Relaxed structures from a DFT study of an adatom of O on free-standing monolayer 1T-ZrSe2

They can include metastable forms and reference structures, such as a clean host or a free molecule. Learned potentials proposed many of the starting structures, and made any amorphous part.

A slab (OSe72Zr36, net moment 2 μB), relaxed in HSE06:
109
Lattice="22.7534 0 0 -11.3767 19.705 0 0 0 19" pbc="T T F"
Se 0.001 10.938 7.138
Se -3.792 10.951 7.147
Se 3.792 10.95 7.15
Se -1.908 14.242 7.139
Se 1.908 14.241 7.139
Se 9.456 1.088 7.19
Se 13.295 1.087 7.187
Se 7.532 4.352 7.221
Se 11.375 4.371 7.163
Se 15.22 4.351 7.216
Se -1.877 7.628 7.215
Se 1.878 7.628 7.218
Se 5.668 7.651 7.189
Se 9.47 7.671 7.164
Se 13.281 7.671 7.161
Se 17.085 7.651 7.184
Se 7.587 10.975 7.188
Se 11.375 11.01 7.218
Se 15.165 10.975 7.185
Se -5.712 14.271 7.218
Se 5.712 14.269 7.218
Se -3.835 17.522 7.22
Se -0.001 17.518 7.15
Se 3.834 17.521 7.218
Se 5.609 1.07 7.357
Se 17.144 1.069 7.352
Se 0.001 4.314 7.413
Se 3.73 4.328 7.356
Se 19.025 4.327 7.351
Se 9.495 14.316 7.354
Se 13.256 14.317 7.354
Se -7.644 17.553 7.417
Se 7.644 17.552 7.414
Se 1.75 1.013 7.787
Se 21.005 1.013 7.785
Se 11.376 17.689 7.789
Zr 11.376 0.006 8.721
Zr 9.475 3.283 8.733
Zr 13.278 3.283 8.73
Zr 7.578 6.569 8.734
Zr 11.376 6.571 8.71
Zr 15.174 6.568 8.728
Zr -5.691 9.854 8.716
Zr -1.9 9.851 8.716
Zr 1.899 9.852 8.719
Zr 5.69 9.854 8.721
Zr 9.479 9.862 8.732
Zr 13.273 9.862 8.73
Zr -3.799 13.139 8.718
Zr -0.001 13.14 8.68
Zr 3.798 13.139 8.719
Zr -1.899 16.43 8.721
Zr 1.898 16.43 8.719
Zr 7.562 0.002 8.801
Zr 15.191 0.002 8.796
Zr -3.781 6.553 8.794
Zr 0 6.566 8.849
Zr 3.78 6.553 8.799
Zr -7.595 13.159 8.797
Zr 7.594 13.159 8.798
Zr 5.673 3.279 8.879
Zr 17.08 3.278 8.873
Zr 11.376 13.156 8.875
Zr -5.695 16.427 8.853
Zr 5.694 16.427 8.851
Zr -1.871 3.266 9.076
Zr 1.871 3.266 9.079
Zr -9.489 16.457 9.08
Zr 9.487 16.457 9.079
Zr -7.618 19.698 9.081
Zr 7.617 19.698 9.077
Zr -0.001 0.004 10.111
Se 11.378 2.188 10.293
Se 9.493 5.484 10.288
Se 13.262 5.483 10.285
Se 11.377 8.747 10.286
Se -3.793 8.812 10.303
Se -0.001 8.839 10.321
Se 3.792 8.813 10.308
Se 7.581 8.763 10.294
Se 15.173 8.762 10.289
Se -5.644 12.017 10.305
Se 5.643 12.019 10.308
Se -1.879 12.054 10.268
Se 1.878 12.055 10.269
Se -3.725 15.289 10.324
Se 0 15.309 10.27
Se 3.725 15.29 10.323
Se -1.85 18.587 10.308
Se 1.851 18.588 10.307
Se 7.646 2.195 10.366
Se 15.108 2.195 10.361
Se 5.721 5.529 10.366
Se 17.032 5.528 10.36
Se 9.452 11.991 10.364
Se 13.301 11.99 10.362
Se -1.932 5.651 10.464
Se 1.93 5.651 10.467
Se -7.453 15.21 10.467
Se 7.451 15.211 10.467
Se -5.521 18.557 10.469
Se 5.52 18.557 10.465
Se 3.888 2.249 10.576
Se 18.864 2.249 10.571
Se 11.376 15.215 10.574
Se -0.001 2.717 10.815
Se -9.029 18.352 10.817
Se 9.026 18.352 10.815
O -0.003 0.001 11.862

A slab (OSe72Zr36, charge -2), relaxed in HSE06:
109
Lattice="22.7534 0 0 -11.3767 19.705 0 0 0 19" pbc="T T F"
Se 1.895 1.094 7.055
Se 5.679 1.088 7.101
Se 9.48 1.087 7.097
Se 13.281 1.088 7.1
Se 17.065 1.095 7.054
Se 20.857 1.133 7.079
Se 0.001 4.383 7.102
Se 3.782 4.374 7.1
Se 7.581 4.377 7.089
Se 11.38 4.377 7.089
Se 15.179 4.375 7.1
Se 18.96 4.383 7.102
Se -1.897 7.664 7.117
Se 1.889 7.666 7.11
Se 5.681 7.667 7.097
Se 9.481 7.668 7.089
Se 13.28 7.667 7.097
Se 17.072 7.666 7.111
Se -3.792 10.948 7.124
Se -0.001 10.948 7.123
Se 3.787 10.952 7.11
Se 7.583 10.958 7.1
Se 11.379 10.958 7.1
Se 15.175 10.952 7.111
Se -5.688 14.231 7.117
Se -1.897 14.231 7.123
Se 1.895 14.231 7.117
Se 5.685 14.23 7.102
Se 9.481 14.231 7.054
Se 13.276 14.229 7.102
Se -7.581 17.515 7.103
Se -3.794 17.509 7.111
Se 0.001 17.509 7.11
Se 3.789 17.514 7.102
Se 7.554 17.499 7.081
Se 11.41 17.497 7.079
Zr 5.667 3.272 8.642
Zr 9.481 3.278 8.646
Zr 13.295 3.272 8.642
Zr 7.579 6.572 8.645
Zr 11.383 6.572 8.646
Zr 9.481 9.877 8.641
Zr 7.564 -0.002 8.659
Zr 11.398 -0.001 8.659
Zr 1.859 3.229 8.664
Zr 17.101 3.23 8.664
Zr 20.856 3.249 8.671
Zr -0.002 6.544 8.68
Zr 18.961 6.544 8.681
Zr 3.78 6.552 8.659
Zr 15.181 6.551 8.659
Zr -1.897 9.844 8.685
Zr 1.903 9.849 8.684
Zr 17.057 9.848 8.685
Zr 5.698 9.872 8.659
Zr 13.264 9.872 8.659
Zr -3.8 13.141 8.685
Zr 0.008 13.142 8.685
Zr 15.147 13.15 8.681
Zr 3.813 13.15 8.679
Zr 7.614 13.196 8.663
Zr 11.347 13.196 8.664
Zr -5.71 16.432 8.681
Zr -1.896 16.43 8.684
Zr 1.918 16.433 8.679
Zr 5.72 16.44 8.671
Zr 13.242 16.438 8.672
Zr 9.482 16.479 8.652
Zr -7.651 19.701 8.665
Zr 3.858 19.702 8.663
Zr 7.635 19.678 8.653
Zr 11.324 19.675 8.651
Se -0.013 2.178 10.233
Se 3.786 2.186 10.225
Se 7.581 2.195 10.212
Se 11.38 2.195 10.212
Se 15.175 2.186 10.225
Se 18.974 2.18 10.235
Se -1.896 5.472 10.238
Se 1.9 5.463 10.229
Se 5.691 5.469 10.212
Se 9.481 5.474 10.207
Se 13.27 5.469 10.213
Se 17.06 5.463 10.23
Se -3.795 8.755 10.24
Se 0.003 8.755 10.239
Se 3.8 8.753 10.224
Se 7.59 8.758 10.212
Se 11.371 8.758 10.212
Se 15.161 8.753 10.225
Se -5.693 12.041 10.24
Se -1.896 12.042 10.243
Se 1.901 12.042 10.239
Se 5.7 12.044 10.229
Se 9.48 12.049 10.225
Se 13.261 12.044 10.23
Se -7.586 15.327 10.239
Se -3.794 15.331 10.239
Se 0.002 15.331 10.239
Se 3.795 15.328 10.237
Se 7.588 15.343 10.233
Se 11.374 15.343 10.235
Se -9.498 18.605 10.234
Se -5.696 18.62 10.23
Se -1.896 18.62 10.225
Se 1.904 18.62 10.229
Se 5.704 18.605 10.234
Se 9.479 18.608 10.281
O 9.481 18.608 11.946

A slab (OSe72Zr36, charge -2), relaxed in HSE06:
109
Lattice="22.7534 0 0 -11.3767 19.705 0 0 0 19" pbc="T T F"
Se 9.459 1.083 7.144
Se 13.291 1.081 7.138
Se 11.374 4.37 7.107
Se 15.213 4.352 7.15
Se 5.666 7.652 7.145
Se 9.47 7.667 7.109
Se 13.278 7.668 7.102
Se 17.086 7.654 7.13
Se 0.002 10.941 7.123
Se -3.783 10.954 7.117
Se 3.786 10.952 7.124
Se 7.581 10.972 7.14
Se 15.17 10.973 7.132
Se -1.902 14.238 7.123
Se 1.904 14.236 7.124
Se 0 17.508 7.123
Se 7.537 4.353 7.164
Se -1.872 7.637 7.179
Se 1.879 7.637 7.186
Se 11.375 11.001 7.153
Se -5.7 14.267 7.18
Se 5.701 14.263 7.183
Se -3.825 17.514 7.186
Se 3.826 17.511 7.182
Se 5.622 1.069 7.294
Se 17.135 1.066 7.284
Se 3.736 4.336 7.295
Se 19.023 4.333 7.283
Se 9.49 14.306 7.287
Se 13.263 14.307 7.284
Se -7.628 17.545 7.349
Se 7.633 17.543 7.349
Se 0.002 4.326 7.35
Se 1.754 1.012 7.709
Se 21.014 1.008 7.723
Se 11.379 17.689 7.713
Zr 11.378 -0.002 8.679
Zr 9.476 3.277 8.68
Zr 13.279 3.277 8.672
Zr -3.773 6.55 8.742
Zr 7.574 6.569 8.681
Zr 11.377 6.57 8.657
Zr 15.18 6.569 8.667
Zr -1.898 9.848 8.695
Zr 1.898 9.848 8.701
Zr -5.685 9.854 8.669
Zr 5.686 9.855 8.681
Zr 9.476 9.862 8.674
Zr 13.278 9.863 8.669
Zr -3.797 13.139 8.696
Zr 0.001 13.137 8.673
Zr 3.798 13.139 8.701
Zr -7.59 13.162 8.745
Zr -1.9 16.426 8.702
Zr 1.9 16.426 8.699
Zr 3.818 19.699 8.748
Zr 5.673 3.273 8.811
Zr 17.082 3.276 8.793
Zr 0.001 6.557 8.813
Zr 3.775 6.551 8.758
Zr 7.591 13.162 8.751
Zr 11.377 13.156 8.797
Zr -5.699 16.428 8.815
Zr 5.701 16.428 8.812
Zr -3.815 19.698 8.756
Zr -1.869 3.255 8.993
Zr 1.873 3.251 8.992
Zr -9.495 16.459 8.989
Zr 9.498 16.461 8.991
Zr -7.625 19.7 8.994
Zr 7.626 19.702 8.991
Zr -0.002 0.002 10.147
Se 11.38 2.195 10.239
Se 9.494 5.482 10.23
Se 13.265 5.482 10.222
Se 11.379 8.748 10.224
Se 7.589 8.759 10.241
Se 15.167 8.757 10.23
Se -1.885 12.049 10.245
Se 1.884 12.05 10.249
Se 0.001 15.313 10.249
Se 7.64 2.2 10.308
Se 15.116 2.202 10.297
Se 5.725 5.518 10.309
Se 17.029 5.517 10.293
Se -3.804 8.8 10.257
Se -0.002 8.826 10.29
Se 3.802 8.803 10.269
Se -5.658 12.011 10.259
Se 5.658 12.014 10.267
Se 9.464 11.992 10.3
Se 13.292 11.99 10.296
Se -3.735 15.292 10.291
Se 3.736 15.295 10.291
Se -1.853 18.599 10.268
Se 1.856 18.6 10.264
Se -1.939 5.632 10.408
Se 1.932 5.628 10.413
Se -7.471 15.213 10.408
Se 7.472 15.218 10.409
Se -5.537 18.566 10.413
Se 5.534 18.568 10.409
Se 3.882 2.242 10.504
Se 18.865 2.246 10.494
Se 11.379 15.219 10.496
Se 0.001 2.707 10.742
Se -9.036 18.353 10.741
Se 9.035 18.354 10.742
O -0.004 0.004 11.898

A slab (OSe72Zr36, charge +2), relaxed in r2SCAN+rVV10:
109
Lattice="22.7573 0 0 -11.3786 19.7084 0 0 0 19" pbc="T T F"
Se 20.911 0.977 7.1
Se 0.074 4.409 7.154
Se 18.826 4.485 7.181
Se -1.857 7.711 7.238
Se 1.898 1.049 7.301
Se 14.986 4.483 7.318
Se 16.98 7.727 7.289
Se -3.78 10.984 7.274
Se 0.054 10.971 7.326
Se -5.676 14.247 7.314
Se -1.843 14.269 7.318
Se 7.659 17.21 7.337
Se -7.475 17.574 7.272
Se -3.723 17.568 7.338
Se 5.724 1.13 7.379
Se 9.541 1.143 7.433
Se 3.793 4.368 7.387
Se 1.922 7.658 7.356
Se 13.177 7.703 7.412
Se 3.82 10.938 7.421
Se 15.116 10.975 7.36
Se 5.715 14.179 7.436
Se 1.966 14.265 7.387
Se 11.39 17.333 7.364
Se 0.073 17.577 7.392
Se 13.418 1.106 7.536
Se 7.583 4.399 7.464
Se 11.348 4.409 7.489
Se 5.69 7.653 7.464
Se 9.447 7.676 7.513
Se 7.593 10.933 7.508
Se 11.314 10.905 7.456
Se 13.221 14.19 7.452
Se 3.85 17.652 7.498
Se 9.522 14.306 7.62
Se 17.353 1.249 7.835
Zr -1.864 3.325 8.469
Zr -3.772 6.672 8.728
Zr -5.668 9.926 8.836
Zr -1.882 9.895 8.838
Zr -9.316 16.505 8.759
Zr 7.936 19.258 8.756
Zr 11.344 19.613 8.8
Zr 3.82 0.031 8.904
Zr 7.602 0.008 8.948
Zr 1.881 3.244 8.86
Zr 16.837 3.708 8.86
Zr -0.005 6.584 8.86
Zr 15.073 6.757 8.929
Zr 1.901 9.854 8.946
Zr 0.016 13.147 8.897
Zr -7.55 13.167 8.933
Zr -3.761 13.173 8.851
Zr -5.605 16.432 8.881
Zr -1.846 16.445 8.902
Zr 1.927 16.411 8.95
Zr 11.385 0.019 8.983
Zr 5.685 3.291 8.99
Zr 9.459 3.301 9.049
Zr 3.763 6.56 8.979
Zr 5.671 9.853 9.032
Zr 13.266 9.902 9.007
Zr 11.336 13.006 8.993
Zr 3.802 13.116 9.009
Zr 5.688 16.358 9.001
Zr 13.204 3.316 9.083
Zr 7.543 6.565 9.065
Zr 11.326 6.585 9.082
Zr 9.431 9.816 9.126
Zr 7.588 13.135 9.066
Zr 3.778 19.69 9.249
Zr 9.645 16.457 9.37
O 9.606 18.6 9.595
Se 18.729 2.011 9.815
Se -1.972 5.332 10.249
Se -0.223 2.147 10.275
Se 1.8 5.41 10.448
Se -0.054 8.717 10.438
Se -3.777 8.772 10.381
Se -5.63 12.061 10.449
Se -1.886 12.05 10.433
Se -7.485 15.371 10.441
Se -9.511 18.603 10.41
Se 3.702 2.173 10.49
Se 17.105 5.641 10.473
Se 15.229 8.825 10.515
Se 1.863 12.028 10.513
Se -3.745 15.332 10.451
Se 0.021 15.336 10.487
Se -5.678 18.617 10.471
Se -1.869 18.609 10.515
Se 5.933 18.573 10.496
Se 7.55 2.171 10.561
Se 11.365 2.185 10.606
Se 15.217 2.35 10.561
Se 5.625 5.448 10.581
Se 9.455 5.47 10.632
Se 13.304 5.551 10.573
Se 3.734 8.732 10.551
Se 7.534 8.745 10.648
Se 11.402 8.781 10.618
Se 5.66 12.026 10.606
Se 13.347 12.036 10.557
Se 11.817 15.222 10.637
Se 3.782 15.319 10.556
Se 7.501 15.282 10.624
Se 1.9 18.598 10.642
Se 9.502 12.043 10.653
Se 10.371 16.518 11.9

A slab (OSe72Zr36, charge +2, net moment 2 μB), relaxed in rev-vdW-DF2:
109
Lattice="22.6628 0 0 -11.3314 19.6266 0 0 0 19" pbc="T T F"
Se 20.776 1.085 7.137
Se 7.561 17.446 7.139
Se 11.328 17.447 7.141
Se 2.031 1.171 7.183
Se 16.856 1.172 7.181
Se 0.043 4.38 7.238
Se 18.846 4.381 7.238
Se 9.444 14.012 7.184
Se 5.672 14.128 7.239
Se 13.217 14.129 7.239
Se -7.515 17.471 7.238
Se 3.741 17.471 7.238
Se 5.704 1.123 7.337
Se 13.184 1.123 7.337
Se 3.827 4.376 7.337
Se 15.062 4.377 7.337
Se -1.887 7.637 7.263
Se 1.924 7.627 7.306
Se 16.964 7.628 7.306
Se -3.783 10.899 7.28
Se 0.009 10.899 7.28
Se 3.8 10.876 7.306
Se 7.567 10.854 7.337
Se 11.322 10.854 7.337
Se 15.089 10.876 7.306
Se -5.66 14.172 7.263
Se -1.887 14.182 7.281
Se 1.886 14.171 7.263
Se -3.763 17.477 7.306
Se -0.012 17.477 7.306
Se 9.444 1.121 7.368
Se 7.572 4.37 7.403
Se 11.317 4.37 7.403
Se 5.695 7.616 7.368
Se 9.445 7.613 7.403
Se 13.194 7.616 7.368
Zr 0.142 0.081 8.576
Zr 18.746 0.081 8.571
Zr 9.444 16.193 8.579
Zr -1.888 3.287 8.747
Zr -9.426 16.346 8.748
Zr 5.652 16.347 8.747
Zr -3.769 6.554 8.841
Zr -0.005 6.555 8.842
Zr -7.538 13.082 8.843
Zr 3.764 13.083 8.843
Zr -5.656 16.343 8.842
Zr 1.882 16.343 8.842
Zr 7.569 -0.001 8.935
Zr 11.32 -0.001 8.936
Zr 1.909 3.316 8.884
Zr 16.98 3.316 8.885
Zr 3.785 6.553 8.936
Zr 15.104 6.553 8.936
Zr -5.658 9.816 8.877
Zr -1.887 9.818 8.86
Zr 1.884 9.816 8.877
Zr 5.66 9.801 8.936
Zr 13.229 9.801 8.935
Zr 7.526 13.045 8.885
Zr 11.363 13.044 8.884
Zr -3.77 13.081 8.86
Zr -0.003 13.081 8.86
Zr -1.887 16.348 8.877
Zr -7.504 19.62 8.884
Zr 3.73 19.619 8.884
Zr 5.679 3.277 8.974
Zr 9.445 3.275 9.003
Zr 13.21 3.277 8.974
Zr 7.56 6.539 9.002
Zr 11.329 6.539 9.002
Zr 9.444 9.799 8.973
Se 9.445 18.537 10.184
Se -0.033 2.101 10.324
Se 18.923 2.099 10.322
Se 7.606 15.334 10.325
Se 11.284 15.334 10.325
Se -9.527 18.543 10.324
Se 5.755 18.544 10.322
Se -1.887 5.404 10.399
Se -3.764 8.712 10.446
Se -0.01 8.712 10.446
Se -5.667 12.008 10.446
Se -1.887 11.993 10.446
Se 1.893 12.008 10.446
Se -7.592 15.287 10.4
Se -3.79 15.26 10.446
Se 0.016 15.26 10.446
Se 3.819 15.288 10.4
Se 3.743 2.159 10.48
Se 15.146 2.159 10.48
Se 1.852 5.443 10.474
Se 17.037 5.443 10.474
Se 3.755 8.736 10.504
Se 15.133 8.736 10.504
Se 5.655 12.031 10.474
Se 9.445 12.034 10.481
Se 13.234 12.031 10.474
Se -5.69 18.506 10.474
Se -1.887 18.509 10.504
Se 1.916 18.506 10.474
Se 7.545 2.156 10.552
Se 11.343 2.156 10.553
Se 5.641 5.454 10.552
Se 9.444 5.451 10.588
Se 13.247 5.454 10.553
Se 7.54 8.743 10.552
Se 11.348 8.743 10.552
O 9.444 18.536 11.863

A slab (OSe72Zr36, charge +1, net moment 1 μB), relaxed in r2SCAN+rVV10:
109
Lattice="22.7573 0 0 -11.3786 19.7084 0 0 0 19" pbc="T T F"
Se 20.884 1.182 7.193
Se 1.855 1.071 7.316
Se 5.703 1.109 7.328
Se 9.504 1.107 7.344
Se 13.303 1.101 7.329
Se 17.123 1.078 7.288
Se 0.017 4.402 7.313
Se 3.801 4.375 7.339
Se 15.18 4.383 7.339
Se 18.966 4.401 7.313
Se -1.888 7.665 7.347
Se 1.905 7.663 7.347
Se -3.791 10.941 7.343
Se 0.009 10.939 7.342
Se 3.801 10.941 7.35
Se -5.69 14.222 7.336
Se -1.884 14.228 7.324
Se 1.913 14.221 7.327
Se 5.706 14.199 7.325
Se -3.766 17.534 7.315
Se 0.013 17.528 7.316
Se 3.797 17.515 7.302
Se -7.516 17.567 7.274
Se 7.604 4.383 7.361
Se 11.392 4.386 7.37
Se 5.702 7.656 7.368
Se 9.494 7.666 7.397
Se 13.278 7.668 7.387
Se 17.069 7.664 7.356
Se 7.605 10.948 7.391
Se 11.359 10.91 7.385
Se 15.16 10.944 7.378
Se 13.234 14.222 7.417
Se 7.634 17.427 7.351
Se 11.349 17.422 7.367
Se 9.517 14.388 7.548
Zr -1.892 3.288 8.845
Zr -9.368 16.529 8.773
Zr 7.723 19.652 8.826
Zr 7.601 0.004 8.901
Zr 3.788 0.052 8.88
Zr 17.101 3.249 8.862
Zr 1.882 3.264 8.859
Zr 5.696 3.291 8.905
Zr 9.502 3.276 8.931
Zr 13.302 3.271 8.914
Zr 15.195 6.546 8.929
Zr -3.785 6.571 8.914
Zr 0.009 6.566 8.917
Zr 3.789 6.569 8.915
Zr 7.582 6.557 8.938
Zr -5.675 9.861 8.918
Zr -1.882 9.851 8.912
Zr 1.906 9.854 8.917
Zr 5.687 9.87 8.92
Zr 11.323 13.02 8.889
Zr -3.781 13.138 8.893
Zr 0.011 13.14 8.896
Zr 3.802 13.147 8.917
Zr -7.584 13.153 8.944
Zr 7.591 13.178 8.937
Zr -5.631 16.428 8.884
Zr -1.858 16.426 8.878
Zr 1.934 16.422 8.879
Zr 5.728 16.428 8.851
Zr 0.028 19.702 8.897
Zr 3.846 19.705 8.861
Zr 11.232 19.664 8.863
Zr 11.389 6.556 8.961
Zr 9.451 9.822 8.996
Zr 13.309 9.823 8.978
Zr 9.511 16.628 9.271
O 9.468 18.758 9.527
Se -0.028 2.132 10.423
Se 19.006 2.132 10.413
Se 15.216 2.171 10.45
Se -7.542 15.374 10.438
Se -9.525 18.624 10.405
Se -5.69 18.627 10.441
Se 1.942 18.617 10.442
Se 5.782 18.639 10.414
Se 3.775 2.19 10.461
Se 7.586 2.184 10.477
Se 11.403 2.176 10.479
Se -1.889 5.449 10.457
Se 1.894 5.443 10.464
Se 17.089 5.441 10.467
Se 5.682 5.461 10.491
Se 9.484 5.46 10.508
Se 13.302 5.453 10.498
Se 7.561 8.747 10.524
Se 11.388 8.743 10.529
Se -3.783 8.757 10.481
Se 0.003 8.757 10.481
Se 3.788 8.75 10.485
Se 15.198 8.75 10.51
Se 1.897 12.046 10.473
Se 5.68 12.039 10.495
Se 9.481 12.042 10.535
Se 13.277 12.047 10.503
Se -5.667 12.051 10.482
Se -1.888 12.051 10.465
Se -3.773 15.337 10.453
Se 0.009 15.335 10.45
Se 3.787 15.34 10.453
Se 7.443 15.307 10.524
Se -1.876 18.611 10.456
Se 11.684 15.277 10.603
Se 10.265 16.657 11.807

A slab (OSe72Zr36, charge +1, net moment 1 μB), relaxed in rev-vdW-DF2:
109
Lattice="22.6628 0 0 -11.3314 19.6266 0 0 0 19" pbc="T T F"
Se 20.774 1.112 7.125
Se 7.545 17.439 7.133
Se 11.314 17.455 7.147
Se 2.006 1.174 7.181
Se 16.878 1.163 7.188
Se 0.032 4.387 7.241
Se 18.853 4.382 7.242
Se 9.432 14.031 7.184
Se 5.662 14.137 7.241
Se 13.213 14.142 7.228
Se -7.53 17.468 7.227
Se 3.748 17.465 7.24
Se 5.695 1.117 7.306
Se 9.446 1.115 7.336
Se 13.199 1.114 7.318
Se 3.816 4.384 7.316
Se 15.077 4.371 7.32
Se -1.887 7.641 7.267
Se 1.913 7.636 7.302
Se 5.683 7.623 7.342
Se 13.201 7.619 7.338
Se 16.972 7.632 7.294
Se -3.781 10.901 7.277
Se 0.007 10.9 7.284
Se 3.788 10.882 7.302
Se 7.555 10.858 7.315
Se 11.325 10.863 7.308
Se 15.092 10.882 7.289
Se -5.662 14.172 7.253
Se -1.888 14.18 7.275
Se 1.884 14.17 7.265
Se -3.767 17.472 7.286
Se -0.01 17.47 7.291
Se 7.572 4.368 7.361
Se 11.326 4.364 7.367
Se 9.446 7.613 7.36
Zr 0.107 0.077 8.596
Zr 18.786 0.062 8.581
Zr 9.433 16.221 8.604
Zr -1.89 3.284 8.766
Zr -3.769 6.552 8.842
Zr -0.002 6.553 8.849
Zr -7.548 13.084 8.828
Zr 3.768 13.081 8.848
Zr 1.885 16.345 8.838
Zr -9.435 16.351 8.754
Zr -5.663 16.35 8.826
Zr 5.655 16.351 8.768
Zr 3.809 0 8.86
Zr 7.563 0.005 8.904
Zr 11.325 0.002 8.907
Zr 1.894 3.306 8.868
Zr 5.668 3.281 8.926
Zr 13.212 3.278 8.941
Zr 16.991 3.304 8.88
Zr 15.104 6.549 8.91
Zr 3.783 6.55 8.915
Zr -5.663 9.816 8.868
Zr -1.889 9.82 8.861
Zr 1.886 9.815 8.883
Zr 5.662 9.805 8.916
Zr 9.437 9.807 8.925
Zr 13.22 9.804 8.907
Zr -3.776 13.085 8.852
Zr -0.005 13.083 8.859
Zr 7.529 13.061 8.867
Zr 11.348 13.057 8.86
Zr -1.889 16.353 8.864
Zr 3.747 19.618 8.879
Zr 9.441 3.276 8.959
Zr 7.556 6.542 8.952
Zr 11.327 6.542 8.959
Se 9.457 18.526 10.191
Se -0.026 2.118 10.335
Se 18.923 2.099 10.329
Se 7.595 15.317 10.338
Se 11.285 15.324 10.326
Se 5.758 18.548 10.327
Se -9.524 18.55 10.321
Se -1.89 5.414 10.404
Se -3.773 8.718 10.442
Se -0.011 8.716 10.449
Se -5.675 12.011 10.434
Se -1.893 11.999 10.442
Se 1.89 12.009 10.448
Se 13.225 12.026 10.45
Se -7.593 15.289 10.388
Se -3.795 15.267 10.432
Se 0.008 15.266 10.439
Se 3.81 15.287 10.403
Se -5.692 18.516 10.447
Se 3.753 2.164 10.456
Se 7.546 2.162 10.512
Se 11.342 2.16 10.518
Se 15.143 2.161 10.468
Se 1.863 5.445 10.462
Se 5.652 5.45 10.517
Se 17.026 5.446 10.461
Se 9.444 5.451 10.541
Se 13.242 5.453 10.519
Se 3.764 8.731 10.491
Se 7.55 8.735 10.516
Se 11.343 8.738 10.513
Se 15.123 8.735 10.48
Se 5.659 12.021 10.462
Se 9.446 12.021 10.456
Se -1.891 18.518 10.477
Se 1.909 18.515 10.458
O 9.403 18.578 11.875

A slab (OSe72Zr36), relaxed in rev-vdW-DF2:
109
Lattice="22.6628 0 0 -11.3314 19.6266 0 0 0 19" pbc="T T F"
Se 20.777 1.109 7.112
Se 7.54 17.434 7.113
Se 11.344 17.438 7.119
Se 1.987 1.147 7.176
Se 16.898 1.147 7.168
Se 0.019 4.376 7.223
Se 18.868 4.378 7.221
Se -1.888 7.64 7.249
Se 9.443 14.061 7.178
Se 1.882 14.17 7.248
Se 5.662 14.151 7.223
Se 13.223 14.154 7.226
Se -7.534 17.453 7.226
Se 3.755 17.453 7.221
Se 5.688 1.105 7.276
Se 9.442 1.103 7.292
Se 13.196 1.105 7.272
Se 3.8 4.374 7.276
Se 7.562 4.366 7.306
Se 11.322 4.367 7.305
Se 15.084 4.374 7.272
Se 1.903 7.636 7.269
Se 5.677 7.626 7.293
Se 9.443 7.624 7.306
Se 13.209 7.626 7.292
Se 16.982 7.637 7.267
Se -3.781 10.901 7.265
Se 0.003 10.901 7.265
Se 3.782 10.889 7.269
Se 7.555 10.877 7.276
Se 11.33 10.877 7.276
Se 15.103 10.891 7.269
Se -5.66 14.171 7.25
Se -1.889 14.179 7.265
Se -3.769 17.457 7.269
Se -0.011 17.457 7.267
Zr 0.062 0.035 8.609
Zr 18.823 0.037 8.599
Zr 9.441 16.286 8.61
Zr -1.886 3.271 8.771
Zr 1.885 3.28 8.837
Zr 17.002 3.281 8.832
Zr -3.776 6.542 8.823
Zr -0.001 6.544 8.825
Zr -1.889 9.815 8.843
Zr -7.552 13.083 8.826
Zr -3.776 13.084 8.843
Zr -0.001 13.083 8.843
Zr 3.775 13.084 8.824
Zr 7.545 13.084 8.838
Zr 11.34 13.085 8.838
Zr -9.441 16.352 8.779
Zr -5.664 16.355 8.825
Zr 1.887 16.354 8.823
Zr 5.664 16.354 8.772
Zr -7.55 19.618 8.837
Zr 3.772 19.618 8.832
Zr 7.554 0.004 8.868
Zr 11.331 0.005 8.866
Zr 5.666 3.27 8.874
Zr 9.444 3.273 8.893
Zr 13.222 3.27 8.871
Zr 3.781 6.54 8.868
Zr 7.555 6.541 8.894
Zr 11.33 6.541 8.893
Zr 15.103 6.542 8.866
Zr 1.891 9.812 8.856
Zr 5.67 9.811 8.868
Zr 9.443 9.813 8.874
Zr 13.215 9.812 8.868
Zr 16.996 9.811 8.855
Zr -1.888 16.358 8.855
Se 9.441 18.537 10.203
Se -0.027 2.115 10.328
Se 18.909 2.111 10.322
Se 7.597 15.32 10.329
Se 11.285 15.318 10.33
Se -9.513 18.551 10.329
Se 5.737 18.551 10.322
Se 3.755 2.168 10.426
Se 15.13 2.168 10.421
Se -1.889 5.419 10.387
Se 1.871 5.441 10.424
Se 17.015 5.439 10.421
Se -3.773 8.712 10.423
Se -0.005 8.712 10.424
Se 3.772 8.726 10.446
Se 15.114 8.724 10.445
Se -5.672 12.004 10.424
Se -1.888 11.994 10.426
Se 1.895 12.004 10.423
Se 5.665 12.014 10.424
Se 9.442 12.019 10.426
Se 13.22 12.013 10.425
Se -7.582 15.281 10.391
Se -3.788 15.266 10.424
Se 0.012 15.266 10.423
Se 3.805 15.282 10.387
Se -5.683 18.526 10.424
Se -1.888 18.531 10.445
Se 1.908 18.527 10.421
Se 7.547 2.173 10.463
Se 11.339 2.172 10.461
Se 13.231 5.449 10.462
Se 5.655 5.45 10.464
Se 9.443 5.451 10.477
Se 7.551 8.733 10.464
Se 11.335 8.733 10.463
O 9.42 18.554 11.888
